Relaxed structures from a DFT study of the aqueous cleavage of the Si-O bond of Si(CH3)3-OSi(CH3)3 by acid hydrolysis with H3O⁺; 3 further explicit waters

They can include metastable forms and fragments. Learned potentials proposed many of the starting structures.

The reactants' complex (6 C, 27 H, 5 O and 2 Si atoms, charge +1, singlet), relaxed in B3LYP-D4 in a continuum of water:
40
pbc="F F F"
C -2.041 -0.8 -1.092
Si -0.795 -1.428 0.143
C -1.599 -1.828 1.775
C 0.123 -2.899 -0.54
O 0.314 -0.171 0.374
Si 1.514 0.149 1.525
C 2.427 -1.427 1.915
C 0.686 0.838 3.045
C 2.641 1.411 0.745
O -0.458 2.404 -2.478
O 1.17 0.445 -2.262
O -2.505 1.597 -3.84
O -0.946 2.353 0.031
H -1.555 -0.534 -2.043
H -2.788 -1.584 -1.299
H -2.574 0.088 -0.716
H -2.109 -0.945 2.194
H -2.35 -2.624 1.639
H -0.861 -2.182 2.513
H 0.659 -2.634 -1.466
H -0.586 -3.71 -0.778
H 0.856 -3.288 0.183
H 1.759 -2.183 2.358
H 2.886 -1.859 1.011
H 3.232 -1.22 2.64
H 0.003 0.1 3.496
H 0.105 1.744 2.806
H 1.443 1.108 3.8
H 2.079 2.305 0.431
H 3.155 0.999 -0.139
H 3.411 1.729 1.468
H -1.273 2.1 -3.012
H -0.735 2.463 -1.489
H 0.231 1.64 -2.489
H 2.106 0.7 -2.27
H 0.974 0.206 -1.328
H -2.962 0.896 -3.348
H -3.175 2.285 -3.981
H -1.885 2.294 0.267
H -0.578 1.459 0.211

The products' complex (6 C, 27 H, 5 O and 2 Si atoms, charge +1, singlet), relaxed in B3LYP-D4 in a continuum of water:
40
pbc="F F F"
C 3.068 2.666 0.17
Si 1.302 2.097 0.308
C 0.422 2.224 -1.33
C 0.364 2.993 1.646
O 1.42 0.468 0.752
Si -2.097 -1.044 0.474
C -1.431 -1.292 -1.244
C -3.217 -2.432 1.009
C -2.913 0.614 0.688
O 1.873 -1.243 -2.957
O 2.535 -1.45 -0.463
O 1.076 -3.13 0.814
O -0.698 -1.089 1.451
H 3.111 3.723 -0.141
H 3.594 2.57 1.134
H 3.614 2.071 -0.581
H 0.926 1.613 -2.097
H 0.409 3.27 -1.68
H -0.622 1.88 -1.25
H 0.269 4.064 1.397
H 0.878 2.912 2.617
H -0.652 2.581 1.756
H -2.252 -1.265 -1.978
H -0.921 -2.265 -1.335
H -0.715 -0.497 -1.504
H -3.524 -2.309 2.061
H -4.13 -2.449 0.39
H -2.715 -3.408 0.908
H -3.825 0.675 0.071
H -2.238 1.43 0.384
H -3.203 0.78 1.739
H 0.905 -1.258 -3.039
H 2.278 -1.404 -1.448
H 2.184 -1.976 -3.513
H 1.999 -2.211 -0.029
H 2.153 -0.601 -0.009
H 0.606 -3.781 0.27
H 0.388 -2.484 1.102
H -0.828 -1.027 2.411
H 0.608 -0.016 1.047
